Relaxed structures from a DFT study of Fe on C's site in SiC (P63mc)

They can include metastable forms and reference structures, such as a clean host or a free molecule. Learned potentials proposed many of the starting structures, and made any amorphous part.

A periodic cell (C47FeSi48, charge -2), relaxed in r2SCAN:
96
Lattice="0 0 10.0772 9.2335 5.3309 0 0 10.6619 0" pbc="T T T"
C 1.569 2.68 1.819
C 7.668 8.009 1.819
C -0.001 10.629 1.82
C 0 5.326 1.866
C 3.084 5.335 1.866
C 6.158 5.33 1.867
C 1.541 7.986 1.867
C 4.609 7.997 1.866
C 3.075 10.661 1.866
C 6.15 10.665 1.866
C 4.625 13.327 1.866
C 7.693 13.317 1.867
Si 0.001 1.777 2.481
Si 3.068 1.787 2.491
Si 1.544 4.426 2.491
Si 4.62 4.442 2.5
Si -0.001 7.1 2.501
Si 3.077 7.106 2.503
Si 6.163 7.117 2.49
Si 1.523 9.773 2.491
Si 4.61 9.774 2.501
Si 7.688 9.757 2.491
Si 6.155 12.436 2.503
Si 7.707 15.104 2.491
C 3.078 1.782 4.377
C 1.545 4.438 4.377
C 4.626 4.446 4.393
C 3.078 7.109 4.395
C 6.153 7.114 4.377
C 1.532 9.767 4.376
C 4.605 9.778 4.395
C 7.687 9.767 4.376
C 6.156 12.434 4.395
C 9.232 12.424 4.394
C 7.699 15.096 4.377
Si 4.613 2.669 5.018
Si 0 5.297 5.012
Si 3.081 5.324 5.018
Si 6.183 5.345 5.013
Si 1.531 7.993 5.019
Si 4.619 8.002 5.018
Si 3.05 10.676 5.013
Si 6.15 10.654 5.019
Si 7.702 13.323 5.018
Si 1.55 2.67 5.059
Si 7.678 8.002 5.059
Si 9.232 15.973 5.06
Fe 9.231 7.105 6.182
C -0.001 5.339 6.898
C 3.091 5.339 6.902
C 6.144 5.322 6.9
C 1.539 7.978 6.904
C 4.603 8.002 6.905
C 3.086 10.655 6.897
C 6.141 10.668 6.904
C 4.631 13.332 6.903
C 7.694 13.31 6.905
C 1.628 2.716 6.999
C 7.607 8.042 7.007
C 9.23 15.89 7.006
Si 3.104 3.567 7.549
Si 1.548 6.208 7.528
Si 4.619 6.229 7.53
Si 0.001 8.857 7.549
Si 3.066 8.881 7.529
Si 6.134 8.897 7.549
Si 7.687 11.539 7.529
Si 4.613 11.56 7.528
Si 6.167 14.21 7.53
Si 0.003 3.588 7.561
Si 7.663 6.199 7.562
Si 1.571 11.532 7.561
C 0.002 3.558 9.441
C 3.113 3.572 9.434
C 1.545 6.207 9.428
C 4.624 6.228 9.43
C 7.69 6.214 9.442
C 0.001 8.845 9.435
C 3.067 8.885 9.429
C 6.123 8.903 9.435
C 1.544 11.547 9.441
C 7.691 11.538 9.428
C 4.61 11.558 9.428
C 6.168 14.215 9.43
Si 1.552 2.671 10.038
Si 7.683 8.001 10.039
Si 0 10.647 10.039
Si 4.624 2.673 10.058
Si 0 5.322 10.059
Si 3.089 5.331 10.058
Si 6.161 5.332 10.06
Si 1.535 7.983 10.057
Si 4.609 8.005 10.057
Si 3.072 10.664 10.059
Si 6.143 10.662 10.057
Si 7.699 13.314 10.058

A periodic cell (C47FeSi48), relaxed in r2SCAN:
96
Lattice="0 0 10.0772 9.2335 5.3309 0 0 10.6619 0" pbc="T T T"
Si 0 0.013 0.015
Si 1.526 2.656 0.015
Si 7.707 7.987 0.015
C -0.001 0.004 1.933
C 1.536 2.663 1.933
C 0 5.33 1.874
C 3.085 5.333 1.863
C 6.154 5.329 1.873
C 1.538 7.986 1.863
C 4.609 7.999 1.862
C 7.697 7.993 1.933
C 3.078 10.659 1.873
C 6.148 10.663 1.862
C 4.623 13.33 1.863
C 7.694 13.317 1.863
Si 4.617 4.441 2.503
Si 1.549 4.459 2.504
Si 3.076 7.106 2.5
Si 6.133 7.106 2.503
Si 1.547 9.752 2.502
Si 4.613 9.772 2.503
Si 7.681 9.79 2.504
Si 3.098 12.437 2.503
Si 6.154 12.436 2.5
Si 9.232 12.434 2.504
Si 7.683 15.083 2.503
Si 9.232 7.107 2.687
C 4.627 4.449 4.4
C 1.58 4.502 4.381
C 3.077 7.108 4.397
C 6.081 7.112 4.38
C 1.57 9.707 4.38
C 4.604 9.779 4.4
C 7.653 9.831 4.381
C 3.152 12.442 4.38
C 6.155 12.436 4.397
C 9.232 12.422 4.401
C 7.662 15.037 4.38
Si 1.695 2.753 4.981
Si 0 5.309 5.021
Si 6.173 5.34 5.021
Si 3.106 5.354 5.022
Si 1.544 7.959 5.023
Si 4.581 8.01 5.022
Si 7.538 8.083 4.981
Si 3.061 10.67 5.02
Si 6.126 10.684 5.023
Si 4.651 13.34 5.022
Si 7.689 13.289 5.022
Si 9.232 15.812 4.982
Fe 0.001 1.776 5.568
C 1.538 2.663 6.922
C 0 5.331 6.907
C 3.08 5.329 6.912
C 6.152 5.327 6.907
C 1.537 7.992 6.912
C 4.614 7.996 6.912
C 7.694 7.992 6.925
C 3.08 10.659 6.905
C 6.153 10.658 6.912
C 4.62 13.326 6.912
C 7.696 13.322 6.912
C 9.232 15.99 6.924
Si 3.075 3.548 7.541
Si 0.001 3.575 7.549
Si 1.541 6.217 7.541
Si 4.617 6.218 7.542
Si 7.675 6.205 7.549
Si 0.001 8.89 7.543
Si 3.076 8.883 7.541
Si 6.162 8.878 7.541
Si 1.56 11.536 7.549
Si 4.618 11.549 7.541
Si 7.694 11.547 7.542
Si 6.159 14.213 7.542
C 3.072 3.548 9.448
C 1.539 6.215 9.434
C 4.62 6.218 9.434
C 0.001 8.892 9.449
C 3.077 8.885 9.434
C 6.165 8.879 9.448
C 4.614 11.549 9.434
C 7.697 11.546 9.434
C 6.158 14.215 9.434
C 1.538 0.888 9.453
C 0.001 3.551 9.454
C 7.697 6.219 9.453
Si 0 5.33 10.066
Si 3.08 5.33 10.057
Si 6.156 5.328 10.064
Si 1.539 7.992 10.057
Si 4.615 7.996 10.057
Si 3.078 10.659 10.064
Si 6.154 10.661 10.057
Si 4.619 13.326 10.057
Si 7.695 13.323 10.058

A periodic cell (C47FeSi48, atomic moments summing to 1.4 μB), relaxed in r2SCAN:
96
Lattice="0 0 10.0772 9.2335 5.3309 0 0 10.6619 0" pbc="T T T"
C 1.562 2.678 1.852
C 3.083 5.335 1.865
C 6.154 5.328 1.866
C 1.539 7.99 1.869
C 4.611 7.997 1.867
C 7.673 8.007 1.851
C -0.001 10.636 1.853
C 3.079 10.659 1.868
C 6.151 10.662 1.868
C 9.232 10.662 1.867
C 4.624 13.328 1.865
C 7.693 13.319 1.867
Si -0.001 1.776 2.404
Si 4.617 4.441 2.5
Si 1.544 4.451 2.487
Si 3.077 7.108 2.501
Si 6.146 7.106 2.491
Si 1.539 9.765 2.495
Si 4.614 9.771 2.503
Si 7.689 9.776 2.494
Si 3.087 12.437 2.488
Si 6.155 12.435 2.501
Si 9.232 12.436 2.503
Si 7.689 15.094 2.491
C 4.622 4.445 4.395
C 1.554 4.473 4.37
C 3.076 7.113 4.394
C 6.131 7.106 4.377
C 1.543 9.76 4.381
C 4.609 9.775 4.397
C 7.686 9.783 4.381
C 3.106 12.436 4.371
C 6.157 12.431 4.394
C 9.232 12.43 4.397
C 7.679 15.078 4.376
Si 1.654 2.736 5.023
Si 0 5.316 5.016
Si 3.092 5.341 5.02
Si 6.168 5.336 5.016
Si 1.534 7.986 5.023
Si 4.604 8.003 5.021
Si 7.61 8.032 5.038
Si 3.066 10.667 5.016
Si 6.144 10.662 5.022
Si 4.63 13.332 5.019
Si 7.694 13.309 5.021
Si 9.218 15.892 5.042
Fe 0.027 1.788 6.07
C 1.597 2.691 6.941
C 3.081 5.334 6.907
C 6.151 5.325 6.903
C 1.536 7.986 6.908
C 4.605 7.995 6.906
C 3.087 10.652 6.905
C 6.147 10.662 6.908
C 9.232 10.671 6.905
C 4.622 13.325 6.906
C 7.689 13.314 6.907
C 7.632 8.025 6.979
C 0.001 10.589 6.978
Si 3.1 3.565 7.546
Si 1.544 6.216 7.538
Si 4.617 6.223 7.537
Si 3.072 8.876 7.537
Si 6.128 8.892 7.546
Si 7.686 11.546 7.537
Si 4.618 11.553 7.538
Si 6.16 14.21 7.537
Si 9.228 14.185 7.549
Si 7.663 6.2 7.573
Si 9.209 8.932 7.583
Si 1.574 11.502 7.59
C 3.098 3.564 9.436
C 1.543 6.211 9.433
C 4.622 6.224 9.431
C 7.693 6.216 9.447
C 0.001 8.86 9.439
C 3.072 8.883 9.433
C 6.138 8.894 9.436
C 7.692 11.542 9.432
C 4.614 11.554 9.433
C 6.164 14.215 9.431
C 0.003 3.556 9.45
C 1.543 11.548 9.456
Si 1.552 2.672 10.046
Si 7.682 7.999 10.045
Si 9.231 15.976 10.047
Si 0 5.335 10.063
Si 3.087 5.334 10.058
Si 6.154 5.328 10.061
Si 1.539 7.986 10.06
Si 4.611 7.999 10.059
Si 3.084 10.656 10.064
Si 6.149 10.663 10.06
Si 4.625 13.33 10.058
Si 7.695 13.317 10.06

A periodic cell (C47FeSi48, charge +2, atomic moments summing to 2 μB), relaxed in r2SCAN:
96
Lattice="0 0 10.0772 9.2335 5.3309 0 0 10.6619 0" pbc="T T T"
Si 0.004 5.339 0.004
Si 1.548 7.994 0.009
Si 3.087 10.661 0.004
Si 6.158 10.671 0.009
C 1.618 2.711 1.842
C 0.006 5.337 1.893
C 3.09 5.341 1.887
C 6.157 5.332 1.885
C 1.546 7.997 1.895
C 4.606 8.011 1.883
C 7.699 8.014 1.897
C 0.018 10.657 1.897
C 3.086 10.664 1.893
C 6.16 10.667 1.895
C 4.631 13.333 1.887
C 7.701 13.31 1.883
Si 0.107 1.839 2.258
Si 4.616 4.442 2.517
Si 1.551 4.472 2.505
Si 0.01 7.11 2.522
Si 3.079 7.111 2.519
Si 6.115 7.12 2.479
Si 1.562 9.764 2.528
Si 4.624 9.782 2.522
Si 7.698 9.799 2.528
Si 3.109 12.434 2.505
Si 6.158 12.439 2.519
Si 7.685 15.063 2.48
Fe 8.158 6.488 3.895
C 1.515 4.435 4.399
C 4.606 4.437 4.413
C 7.683 4.45 4.407
C 0.005 7.117 4.417
C 3.088 7.096 4.414
C 6.157 7.094 4.407
C 1.581 9.739 4.425
C 4.627 9.773 4.417
C 7.686 9.828 4.425
C 3.059 12.421 4.399
C 6.149 12.453 4.414
Si 1.578 2.688 5.048
Si 4.609 2.671 5.045
Si 3.079 5.323 5.046
Si 6.117 5.309 5.08
Si 1.555 7.967 5.055
Si 4.609 8.004 5.052
Si 3.096 10.65 5.053
Si 6.138 10.691 5.055
Si 9.232 10.683 5.053
Si 7.697 13.317 5.052
Si 7.595 8.148 5.168
Si 0.081 10.501 5.167
C 1.511 2.649 6.918
C 4.615 2.664 6.923
C 0.003 5.337 6.933
C 3.076 5.33 6.923
C 6.157 5.332 6.94
C 1.543 7.988 6.936
C 4.618 7.998 6.932
C 3.084 10.661 6.933
C 6.151 10.67 6.935
C 7.696 13.328 6.932
C 7.685 8.017 6.989
C 0.013 10.643 6.989
Si 3.09 3.561 7.543
Si 0 3.574 7.576
Si 1.543 6.217 7.57
Si 4.614 6.223 7.566
Si 7.693 6.218 7.568
Si 0.007 8.853 7.588
Si 3.076 8.884 7.567
Si 6.132 8.907 7.588
Si 1.557 11.54 7.576
Si 7.693 11.549 7.567
Si 4.617 11.555 7.57
Si 6.157 14.211 7.566
C 3.095 3.564 9.431
C 1.549 0.895 9.46
C 0.012 3.559 9.461
C 1.544 6.22 9.46
C 4.621 6.226 9.455
C 7.699 6.222 9.459
C 0.004 8.875 9.47
C 3.078 8.89 9.456
C 6.15 8.894 9.471
C 7.699 11.548 9.456
C 4.62 11.554 9.46
C 6.164 14.216 9.455
Si 1.571 2.684 10.029
Si 3.084 5.339 10.073
Si 6.153 5.33 10.069
Si 4.609 8.002 10.075
Si 7.692 8.004 10.051
Si 0.005 10.656 10.051
Si 4.627 13.328 10.073
Si 7.695 13.317 10.075

A periodic cell (C47FeSi48, charge +4), relaxed in r2SCAN:
96
Lattice="0 0 10.0772 9.2335 5.3309 0 0 10.6619 0" pbc="T T T"
Si 0.008 5.34 0.004
Si 3.086 5.346 0.005
Si 1.549 8.001 0.007
Si 3.09 10.664 0.004
Si 6.165 10.668 0.007
Si 4.633 13.326 0.006
C 1.629 2.717 1.857
C 0.013 5.327 1.898
C 3.097 5.348 1.897
C 6.175 5.342 1.918
C 1.532 8.007 1.897
C 4.571 8.03 1.868
C 6.162 10.65 1.897
C 3.079 10.675 1.898
C 4.641 13.336 1.897
C 7.699 13.27 1.869
C 9.217 5.334 1.954
C 7.689 7.981 1.954
Si 0.133 1.854 2.22
Si 4.608 4.438 2.543
Si 1.561 4.481 2.511
Si 0.014 7.098 2.524
Si 3.06 7.12 2.519
Si 6.029 7.15 2.468
Si 1.568 9.767 2.545
Si 4.615 9.792 2.525
Si 7.705 9.802 2.545
Si 3.122 12.439 2.511
Si 6.156 12.417 2.52
Si 7.667 14.974 2.468
Fe 7.918 6.349 3.498
C 1.529 4.45 4.409
C 4.596 4.431 4.428
C 7.654 4.455 4.393
C 0.006 7.114 4.419
C 3.087 7.117 4.415
C 6.146 7.066 4.393
C 1.549 9.78 4.426
C 4.624 9.777 4.42
C 7.705 9.779 4.426
C 3.079 12.427 4.409
C 6.168 12.443 4.416
Si 6.089 5.292 5.101
Si 3.097 5.358 5.068
Si 1.542 7.987 5.068
Si 4.598 8.024 5.067
Si 7.583 8.066 5.101
Si 0.004 10.531 5.101
Si 3.088 10.653 5.069
Si 6.149 10.669 5.068
Si 9.231 10.675 5.07
Si 4.649 13.33 5.068
Si 7.708 13.297 5.067
Si 1.796 2.814 5.151
C 0 0.014 6.937
C 1.537 2.664 6.943
C 0.007 5.337 6.939
C 3.084 5.342 6.94
C 1.545 7.999 6.941
C 4.628 7.998 6.936
C 7.707 7.989 6.937
C 3.087 10.665 6.939
C 6.16 10.666 6.941
C 4.629 13.327 6.94
C 7.702 13.335 6.937
C 6.155 5.33 6.95
Si 3.124 3.581 7.577
Si 1.544 6.226 7.579
Si 4.621 6.229 7.58
Si 7.689 6.216 7.564
Si 0.01 8.874 7.574
Si 3.079 8.89 7.571
Si 6.152 8.898 7.574
Si 9.232 8.906 7.568
Si 1.557 11.538 7.568
Si 7.7 11.548 7.571
Si 4.625 11.551 7.579
Si 6.166 14.214 7.58
C 1.543 0.894 9.464
C 0.008 3.554 9.464
C 3.103 3.568 9.453
C 1.546 6.225 9.467
C 4.626 6.228 9.471
C 7.697 6.22 9.455
C 0.005 8.89 9.473
C 3.079 8.894 9.455
C 6.164 8.886 9.473
C 7.704 11.546 9.455
C 4.625 11.553 9.467
C 6.168 14.219 9.471
Si 1.573 2.685 10.019
Si 9.225 5.336 10.044
Si 7.696 7.986 10.043
Si 6.162 5.335 10.064
Si 4.604 8.009 10.061
Si 7.699 13.31 10.062

A periodic cell (C47FeSi48, charge -4), relaxed in r2SCAN:
96
Lattice="0 0 10.0772 9.2335 5.3309 0 0 10.6619 0" pbc="T T T"
Si 6.174 5.34 0.004
Si 1.541 7.981 0.008
Si 4.616 8 0.011
Si 6.144 10.671 0.009
Si 7.698 13.325 0.011
C 1.57 2.681 1.796
C 3.076 5.329 1.873
C 6.16 5.332 1.881
C 1.531 7.98 1.887
C 4.606 7.988 1.888
C 7.676 7.997 1.856
C 3.06 10.649 1.876
C 6.138 10.66 1.887
C 9.215 10.651 1.876
C 4.616 13.324 1.874
C 7.684 13.318 1.888
C 9.224 15.974 1.855
Si 0.023 1.788 2.495
Si 3.045 1.777 2.482
Si 1.525 4.412 2.48
Si 4.611 4.438 2.504
Si 3.069 7.096 2.518
Si 6.155 7.113 2.515
Si 1.506 9.76 2.528
Si 4.597 9.761 2.517
Si 7.667 9.752 2.528
Si 6.144 12.433 2.518
Si 9.214 12.426 2.518
Si 7.7 15.099 2.514
C 1.47 4.48 4.348
C 3.078 12.359 4.349
C 4.638 4.454 4.38
C 3.073 7.077 4.41
C 6.137 7.11 4.407
C 1.521 9.694 4.407
C 4.58 9.758 4.409
C 7.617 9.797 4.407
C 6.128 12.446 4.411
C 9.204 12.415 4.41
C 7.686 15.085 4.406
Fe 0.447 2.036 4.567
Si 6.167 5.337 5.021
Si 1.527 7.946 5.029
Si 4.603 7.984 5.024
Si 3.023 10.628 5.02
Si 9.179 10.629 5.02
Si 6.107 10.674 5.029
Si 7.679 13.32 5.023
Si 4.576 2.688 5.055
Si 3.077 5.282 5.055
Si 9.23 5.354 5.05
Si 7.713 7.982 5.052
Si 2.192 3.041 5.316
C 6.141 5.322 6.921
C 3.07 5.373 6.947
C 1.52 7.976 6.922
C 4.601 8 6.919
C 9.211 10.642 6.916
C 3.05 10.651 6.916
C 6.13 10.655 6.922
C 4.65 13.298 6.947
C 7.69 13.312 6.918
C 1.485 2.633 7.008
C 7.635 7.996 6.97
C 9.203 15.942 6.968
Si 3.1 3.566 7.503
Si 3.057 8.873 7.55
Si 9.192 8.863 7.547
Si 1.5 11.522 7.548
Si 1.524 6.21 7.553
Si 4.612 6.225 7.561
Si 7.686 6.214 7.552
Si 6.13 8.888 7.566
Si 4.602 11.541 7.553
Si 7.676 11.538 7.55
Si 6.159 14.208 7.561
Si 9.224 14.191 7.566
C 3.115 3.574 9.415
C 1.541 6.213 9.449
C 7.702 6.224 9.446
C 3.079 8.881 9.447
C 9.231 8.892 9.44
C 1.544 11.543 9.441
C 4.612 11.553 9.448
C 7.692 11.553 9.447
C 6.176 3.565 9.454
C 4.637 6.23 9.454
C 0.01 8.866 9.456
C 6.145 8.902 9.457
Si 1.559 2.677 10.029
Si 0 -0.001 10.075
Si 4.622 2.673 10.071
Si 3.087 5.33 10.071
Si 7.695 7.997 10.075
Si 3.071 10.661 10.076
Si 9.23 10.655 10.076

A periodic cell (C47FeSi48, charge -3, atomic moments summing to 0.4 μB), relaxed in r2SCAN:
96
Lattice="0 0 10.0772 9.2335 5.3309 0 0 10.6619 0" pbc="T T T"
Si 6.163 5.334 0.002
Si 1.532 7.977 0.005
Si 4.608 7.996 0.007
Si 6.136 10.664 0.005
Si 7.69 13.319 0.007
C 1.566 2.68 1.798
C 4.614 2.663 1.871
C 3.075 5.327 1.871
C 6.159 5.332 1.879
C 1.531 7.979 1.886
C 4.604 7.99 1.888
C 7.675 7.996 1.858
C 3.059 10.649 1.874
C 6.137 10.662 1.885
C 9.213 10.651 1.874
C 7.684 13.317 1.888
C 9.224 15.973 1.858
Si 0.02 1.787 2.508
Si 3.048 1.776 2.482
Si 1.524 4.416 2.482
Si 4.615 4.441 2.504
Si 3.069 7.095 2.522
Si 6.156 7.112 2.518
Si 1.511 9.761 2.527
Si 4.598 9.766 2.518
Si 7.67 9.755 2.527
Si 6.141 12.436 2.522
Si 9.218 12.424 2.519
Si 7.699 15.101 2.518
C 1.479 4.485 4.348
C 3.085 12.365 4.348
C 4.648 4.461 4.379
C 3.08 7.082 4.414
C 6.147 7.115 4.409
C 1.532 9.701 4.408
C 4.591 9.763 4.41
C 7.629 9.803 4.408
C 9.213 12.421 4.411
C 6.134 12.45 4.414
C 7.695 15.091 4.409
Fe 0.459 2.04 4.584
Si 6.174 5.34 5.021
Si 1.532 7.954 5.03
Si 4.611 7.989 5.026
Si 3.031 10.633 5.019
Si 9.186 10.635 5.02
Si 6.117 10.676 5.029
Si 7.685 13.324 5.026
Si 0.008 0.023 5.053
Si 4.583 2.696 5.054
Si 3.088 5.286 5.054
Si 7.72 7.99 5.053
Si 2.207 3.05 5.32
C 6.143 5.323 6.921
C 3.071 5.373 6.948
C 1.522 7.978 6.922
C 4.602 8 6.919
C 9.215 10.645 6.915
C 3.055 10.653 6.915
C 6.131 10.655 6.921
C 4.651 13.3 6.947
C 7.691 13.312 6.919
C 1.478 2.63 7.003
C 7.636 7.997 6.97
C 9.205 15.941 6.969
Si 3.095 3.562 7.497
Si 3.059 8.873 7.548
Si 9.191 8.865 7.546
Si 1.501 11.522 7.546
Si 7.675 11.539 7.548
Si 1.526 6.212 7.556
Si 4.612 6.229 7.56
Si 7.687 6.214 7.553
Si 6.129 8.888 7.564
Si 4.605 11.541 7.556
Si 6.162 14.206 7.559
Si 9.224 14.189 7.564
C 3.101 3.566 9.411
C 1.531 6.206 9.45
C 7.692 6.217 9.447
C 3.068 8.875 9.445
C 9.22 8.886 9.44
C 1.534 11.536 9.44
C 4.602 11.549 9.449
C 7.682 11.546 9.445
C 4.626 6.224 9.453
C -0.001 8.861 9.456
C 6.135 8.895 9.456
C 6.166 14.22 9.453
Si 1.549 2.671 10.026
Si 4.612 2.671 10.066
Si 3.08 5.323 10.066
Si 7.686 7.993 10.073
Si 3.062 10.655 10.072
Si 9.22 10.65 10.072
Si 9.226 15.985 10.073

A periodic cell (C47FeSi48, charge -1, atomic moments summing to 0.5 μB), relaxed in r2SCAN:
96
Lattice="0 0 10.0772 9.2335 5.3309 0 0 10.6619 0" pbc="T T T"
C 1.561 2.676 1.849
C 7.673 8.006 1.847
C -0.001 10.635 1.848
C 0 5.328 1.867
C 3.083 5.334 1.867
C 6.156 5.329 1.867
C 1.539 7.987 1.867
C 4.609 7.997 1.867
C 3.076 10.66 1.867
C 6.149 10.664 1.867
C 4.624 13.328 1.867
C 7.693 13.318 1.867
Si 9.232 7.105 2.408
Si 1.544 4.444 2.497
Si 4.619 4.442 2.504
Si 3.076 7.106 2.506
Si 6.148 7.109 2.497
Si 1.537 9.763 2.497
Si 4.612 9.772 2.504
Si 7.687 9.775 2.496
Si 3.083 12.44 2.498
Si 6.155 12.435 2.506
Si 9.231 12.433 2.503
Si 7.693 15.094 2.497
C 4.627 4.447 4.395
C 1.556 4.456 4.379
C -0.001 7.093 4.396
C 3.077 7.108 4.397
C 6.133 7.114 4.379
C 1.542 9.75 4.378
C 4.605 9.777 4.396
C 7.677 9.785 4.378
C 3.099 12.444 4.379
C 6.156 12.434 4.397
C 7.689 15.079 4.379
Si 4.626 2.672 5.022
Si 0 5.304 5.016
Si 3.09 5.333 5.021
Si 6.178 5.342 5.016
Si 1.535 7.983 5.022
Si 4.606 8.004 5.021
Si 3.056 10.672 5.016
Si 6.143 10.663 5.022
Si 7.697 13.311 5.021
Si 1.603 2.701 5.059
Si 7.63 8.03 5.055
Si 9.232 15.917 5.055
Fe -0.001 1.775 6.074
C 0 5.34 6.899
C 3.089 5.337 6.908
C 6.146 5.324 6.901
C 1.538 7.981 6.907
C 4.606 8.001 6.908
C 3.087 10.655 6.898
C 6.144 10.666 6.907
C 4.629 13.331 6.908
C 7.695 13.313 6.908
C 1.611 2.706 6.989
C 7.624 8.033 6.992
C 9.231 15.91 6.991
Si 3.098 3.564 7.549
Si 1.546 6.21 7.532
Si 4.62 6.227 7.533
Si 0.001 8.863 7.548
Si 3.068 8.881 7.531
Si 6.14 8.893 7.547
Si 7.689 11.541 7.532
Si 4.614 11.558 7.532
Si 6.166 14.211 7.532
Si 0.002 3.586 7.551
Si 7.667 6.201 7.551
Si 1.569 11.533 7.551
C 0.002 3.555 9.441
C 3.104 3.567 9.442
C 1.543 6.209 9.431
C 4.623 6.225 9.431
C 7.693 6.217 9.44
C 0 8.855 9.441
C 3.069 8.884 9.43
C 6.132 8.897 9.441
C 1.542 11.548 9.44
C 7.691 11.54 9.43
C 4.611 11.556 9.43
C 6.165 14.215 9.431
Si 1.55 2.67 10.037
Si 7.684 8.001 10.036
Si 0 10.648 10.036
Si -0.001 5.325 10.058
Si 3.087 5.333 10.059
Si 6.159 5.331 10.058
Si 1.537 7.984 10.058
Si 4.609 8.001 10.058
Si 3.075 10.661 10.058
Si 6.146 10.663 10.058
Si 4.625 13.331 10.059
Si 7.696 13.315 10.058

A periodic cell (C47FeSi48, charge +1, atomic moments summing to 1.1 μB), relaxed in r2SCAN:
96
Lattice="0 0 10.0772 9.2335 5.3309 0 0 10.6619 0" pbc="T T T"
Si 1.531 2.66 0.011
Si 9.229 5.337 0.012
Si 7.702 7.987 0.009
C 1.538 2.667 1.929
C 3.083 5.335 1.866
C 6.149 5.326 1.876
C 9.228 5.328 1.929
C 1.535 7.991 1.87
C 4.61 7.998 1.866
C 7.693 7.993 1.926
C 3.076 10.659 1.878
C 6.149 10.659 1.868
C 9.231 10.662 1.876
C 4.62 13.327 1.869
C 7.692 13.316 1.866
Si 4.612 4.439 2.504
Si 1.546 4.467 2.496
Si 3.074 7.11 2.5
Si 6.129 7.101 2.5
Si 1.545 9.756 2.505
Si 4.613 9.77 2.505
Si 7.684 9.787 2.503
Si 3.098 12.434 2.499
Si 6.153 12.432 2.5
Si 9.229 12.437 2.505
Si 7.673 15.079 2.498
Si 9.231 7.106 2.603
C 4.616 4.443 4.403
C 1.575 4.53 4.377
C 3.075 7.121 4.397
C 6.082 7.098 4.382
C 1.555 9.733 4.391
C 4.606 9.775 4.402
C 7.669 9.809 4.389
C 3.149 12.433 4.383
C 6.154 12.423 4.397
C 9.228 12.43 4.403
C 7.636 15.029 4.379
Si 1.779 2.827 4.992
Si 6.152 5.328 5.029
Si 3.109 5.371 5.029
Si 1.539 7.966 5.03
Si 4.581 8.009 5.028
Si 7.518 8.065 4.99
Si 3.07 10.662 5.029
Si 6.13 10.672 5.029
Si 9.23 10.656 5.029
Si 4.657 13.333 5.03
Si 7.68 13.279 5.028
Si 9.186 15.77 4.996
Fe 0.054 1.779 5.594
C 1.54 2.662 6.908
C -0.001 5.331 6.912
C 3.079 5.333 6.916
C 6.151 5.325 6.913
C 9.226 5.331 6.927
C 1.536 7.995 6.916
C 4.616 7.994 6.915
C 7.702 7.98 6.923
C 3.08 10.656 6.913
C 6.155 10.655 6.915
C 4.618 13.323 6.916
C 7.692 13.321 6.915
Si 3.085 3.557 7.548
Si 1.539 6.22 7.55
Si 3.079 8.88 7.549
Si 6.156 8.88 7.545
Si 4.62 11.545 7.549
Si 7.692 11.547 7.549
Si 4.616 6.219 7.55
Si 7.667 6.2 7.571
Si 9.228 8.912 7.567
Si 1.565 11.525 7.572
Si 6.156 14.21 7.55
Si 9.23 14.207 7.55
C 3.072 3.549 9.45
C 1.538 6.216 9.439
C 4.619 6.218 9.438
C 3.077 8.884 9.439
C 6.165 8.877 9.447
C 4.615 11.547 9.439
C 7.695 11.545 9.438
C 6.156 14.214 9.439
C 1.537 0.888 9.461
C 0.002 3.55 9.457
C 7.693 6.215 9.461
C -0.001 8.89 9.451
Si 3.08 5.333 10.061
Si 6.149 5.324 10.069
Si 1.539 7.992 10.063
Si 4.614 7.994 10.061
Si 3.082 10.655 10.069
Si 6.154 10.66 10.061
Si 9.232 10.665 10.068
Si 4.619 13.324 10.062
Si 7.691 13.321 10.061

A periodic cell (C47FeSi48, charge +1, atomic moments summing to 2.3 μB), relaxed in r2SCAN:
96
Lattice="0 0 10.0772 9.2335 5.3309 0 0 10.6619 0" pbc="T T T"
C 1.562 2.677 1.858
C 3.082 5.334 1.864
C 6.151 5.326 1.872
C 1.539 7.993 1.867
C 4.613 7.996 1.866
C 7.674 8.005 1.857
C 3.081 10.657 1.874
C 6.154 10.661 1.868
C 9.232 10.664 1.874
C 4.624 13.326 1.864
C 7.694 13.321 1.866
C 9.232 15.968 1.858
Si -0.001 1.776 2.394
Si 4.614 4.439 2.498
Si 1.544 4.453 2.481
Si 3.077 7.109 2.495
Si 6.144 7.104 2.487
Si 1.541 9.765 2.49
Si 4.619 9.769 2.5
Si 7.69 9.776 2.49
Si 3.091 12.436 2.481
Si 6.157 12.434 2.496
Si 9.232 12.44 2.499
Si 7.686 15.093 2.486
C 4.618 4.442 4.394
C 1.552 4.473 4.37
C -0.001 7.101 4.395
C 3.076 7.113 4.391
C 6.128 7.102 4.378
C 1.546 9.76 4.383
C 4.612 9.774 4.395
C 7.689 9.783 4.383
C 3.11 12.433 4.371
C 6.159 12.43 4.391
C 7.675 15.078 4.376
Si 1.674 2.745 4.99
Si 0 5.325 5.016
Si 3.094 5.345 5.019
Si 6.159 5.331 5.016
Si 1.537 7.981 5.022
Si 4.599 8.004 5.02
Si 7.59 8.04 5.016
Si 3.074 10.662 5.017
Si 6.143 10.665 5.022
Si 4.637 13.332 5.019
Si 7.693 13.304 5.019
Si 9.217 15.87 5.013
Fe 0.037 1.791 6.002
C 3.074 5.331 6.904
C 6.143 5.322 6.903
C 1.536 7.994 6.907
C 4.611 7.991 6.905
C 3.093 10.649 6.904
C 6.154 10.659 6.907
C 9.231 10.677 6.904
C 4.616 13.322 6.905
C 7.688 13.322 6.904
C 1.559 2.675 6.954
C 7.664 8.004 6.987
C 9.228 15.962 6.981
Si 1.542 6.223 7.542
Si 4.61 6.219 7.541
Si 3.077 8.873 7.542
Si 4.624 11.549 7.542
Si 7.686 11.553 7.542
Si 6.154 14.208 7.541
Si 9.227 14.188 7.55
Si 3.101 3.566 7.551
Si 7.634 6.187 7.596
Si 6.129 8.891 7.55
Si 9.209 8.963 7.607
Si 1.602 11.488 7.61
C 3.092 3.56 9.434
C 1.542 6.215 9.434
C 4.619 6.221 9.432
C 0 8.869 9.434
C 3.075 8.883 9.434
C 6.143 8.891 9.434
C 7.694 11.546 9.434
C 4.617 11.551 9.434
C 6.16 14.215 9.432
C 0.002 3.559 9.466
C 7.688 6.214 9.46
C 1.546 11.546 9.467
Si 1.553 2.672 10.053
Si 0 5.342 10.07
Si 3.083 5.334 10.058
Si 6.147 5.324 10.068
Si 1.54 7.99 10.059
Si 4.612 7.995 10.059
Si 7.68 7.999 10.054
Si 3.09 10.653 10.071
Si 6.153 10.663 10.06
Si 4.624 13.327 10.058
Si 7.693 13.321 10.059
Si 9.23 15.976 10.054
